Trigonal Cs3K2AuP2 from first principles

This crystal was modelled from Cs3K2AuAs2 (R-3m; itself a constructed crystal) by replacing As by P.

Structure relaxed by HSE06 in the program VASP. Also run on that structure: SCAN (VASP). Relaxed separately: r2SCAN (VASP) and the machine-learned potential PET-OMat-S.

Computing times, on virtual CPUs of a shared AMD EPYC server
Method | k-points | One run
HSE06 (VASP) | 3×3×3 | 6.7 min on 6 CPUs
r2SCAN (VASP) | 5×5×5 | 4.6 min on 1 CPU
SCAN (VASP) | 5×5×5 | 5.4 min on 1 CPU
mTASK (VASP) | 5×5×5 | 24 min on 1 CPU
PET-OMat-S | n/a | under 1 s on 1 CPU
One run is the wall time to compute the 8-atom cell from scratch, at fixed geometry with those k-points, plus any analysis of its bands, orbitals and charges, which differs between methods. Semilocal runs correct the energies, forces and stresses of HSE06 (VASP) for a coarse k-mesh, and a single run's time leaves them out.

The formation energy's elemental references include orthorhombic P. The HSE06 k-mesh is coarse, which can put its gap about 0.05 eV off.

data_Cs3K2AuP2
_symmetry_space_group_name_H-M 'R-3m'
_symmetry_Int_Tables_number 166
_cell_length_a 5.993
_cell_length_b 5.993
_cell_length_c 27.137
_cell_angle_alpha 90
_cell_angle_beta 90
_cell_angle_gamma 120
loop_
_atom_site_label
_atom_site_fract_x
_atom_site_fract_y
_atom_site_fract_z
K1 0 0 0.2865
P1 0 0 0.4108
Cs1 0 0 0
Cs2 0 0 0.1355
Au1 0 0 0.5

Property | Method and value
Band gap (eV) | HSE06 gives 1.77, r2SCAN gives 1.56, SCAN gives 1.52
Formation energy (eV/atom) | HSE06 gives −0.342, r2SCAN gives −0.466, PET-OMat-S gives −0.339
Volume per atom (Å³) | HSE06 gives 35.17, r2SCAN gives 34.83, PET-OMat-S gives 35.97
Bulk modulus (GPa) | PET-OMat-S gives 17
Harmonic-mean electron mass (m_e) | r2SCAN gives 0.557

In HSE06 the conduction edge is mainly P s, Cs s and Au d. mTASK in the program VASP disagrees on the band gap, giving 2.51 eV. Local-orbital vdW-DF2 in the program SIESTA disagrees on the band gap, giving 0.98 eV.

At 0 K, PET-OMat-S finds a vibration that is very soft or unstable.